Relaxed point defects in ZnS2Te2Bi2 (R-3m)

Each is one defect in a periodic cell, named by the atoms that it adds and removes. Nearby atoms may have rearranged, and its site needn't be the most stable one. Unless it was free, the lattice is the bulk crystal's, which may come from another functional.

One Zn vacancy (Bi28S28Te28Zn13), relaxed in r2SCAN+rVV10:
97
Lattice="-10.3654 -3.5907 0 18.6577 -3.5907 0 -2.0731 1.1969 26.7423" pbc="T T T"
Zn 4.274 -4.739 0.93
Zn 6.135 -1.244 0.912
Zn 8.269 -4.752 1.147
Zn -0.097 -4.86 1.151
Zn -2.236 -1.307 1.197
S -4.355 -2.374 1.345
S 4.086 -2.391 1.308
S 6.232 -6.055 1.428
S 2.112 -5.89 1.363
S 8.181 -2.407 1.442
S 10.372 -5.733 1.454
S -0.277 -2.534 1.452
Zn 12.362 -4.612 1.771
Te -0.032 -4.773 4.537
Te 4.138 -4.756 4.521
Te -2.098 -1.17 4.545
Te 2.045 -1.176 4.464
Te 6.191 -1.184 4.516
Te 8.279 -4.761 4.551
Te 12.431 -4.744 4.596
Bi -6.26 -3.63 6.334
Bi -2.107 -3.563 6.348
Bi 6.2 -3.569 6.348
Bi 2.053 -3.549 6.311
Bi 0.016 0.012 6.332
Bi 10.319 -3.538 6.387
Bi 14.535 -3.54 6.384
S 6.202 -5.96 8.142
S -8.316 -2.38 8.148
S -4.165 -2.364 8.134
S -0.025 -2.381 8.138
S 8.284 -2.371 8.141
S 4.119 -2.348 8.124
S 12.421 -2.358 8.153
Bi -0.01 -4.756 9.927
Bi 4.127 -4.762 9.931
Bi 8.28 -4.764 9.937
Bi 12.418 -4.757 9.906
Bi -2.089 -1.177 9.915
Bi 2.048 -1.169 9.922
Bi 6.199 -1.163 9.935
Te -6.238 -3.561 11.742
Te 10.354 -3.568 11.749
Te 14.493 -3.564 11.738
Te -2.09 -3.562 11.751
Te 2.059 -3.563 11.756
Te 6.204 -3.561 11.753
Te -0.019 0.021 11.753
Te 6.219 -5.989 14.949
Te -4.139 -2.395 14.948
Te 8.299 -2.393 14.948
Te 12.447 -2.4 14.948
Te -8.295 -2.399 14.956
Te 0.015 -2.399 14.965
Te 4.153 -2.39 14.962
Bi 0.013 -4.788 16.766
Bi 4.144 -4.794 16.784
Bi 8.299 -4.801 16.768
Bi -6.203 -1.206 16.779
Bi -2.065 -1.189 16.783
Bi 2.08 -1.195 16.803
Bi 6.222 -1.2 16.767
S 14.512 -3.601 18.54
S 0.007 0.009 18.531
S -6.199 -3.586 18.565
S -2.03 -3.588 18.587
S 2.085 -3.589 18.551
S 6.198 -3.577 18.582
S 10.37 -3.631 18.587
Bi -0.034 -2.417 20.348
Bi 12.455 -2.382 20.345
Bi 6.241 -5.995 20.36
Bi -4.149 -2.392 20.361
Bi 4.186 -2.412 20.359
Bi 8.297 -2.395 20.362
Bi -8.286 -2.342 20.353
Te 0.011 -4.779 22.154
Te 4.171 -4.802 22.165
Te 8.289 -4.799 22.183
Te -6.206 -1.186 22.158
Te -2.06 -1.2 22.192
Te 2.072 -1.196 22.188
Te 6.235 -1.197 22.173
S 10.384 -3.486 24.945
Zn 2.45 -1.418 24.935
S 2.261 -3.77 25.275
S -2.063 -3.733 25.321
S -6.058 -3.575 25.275
S 6.255 -3.613 25.331
S -4.241 -0.086 25.265
Zn 6.247 -1.266 25.708
Zn 10.463 -1.273 25.724
Zn -6.398 -1.07 25.713
Zn 4.266 -4.948 25.754
Zn -2.609 -1.573 25.947
Zn 8.474 -4.143 25.982
S 0.892 -0.603 26.375
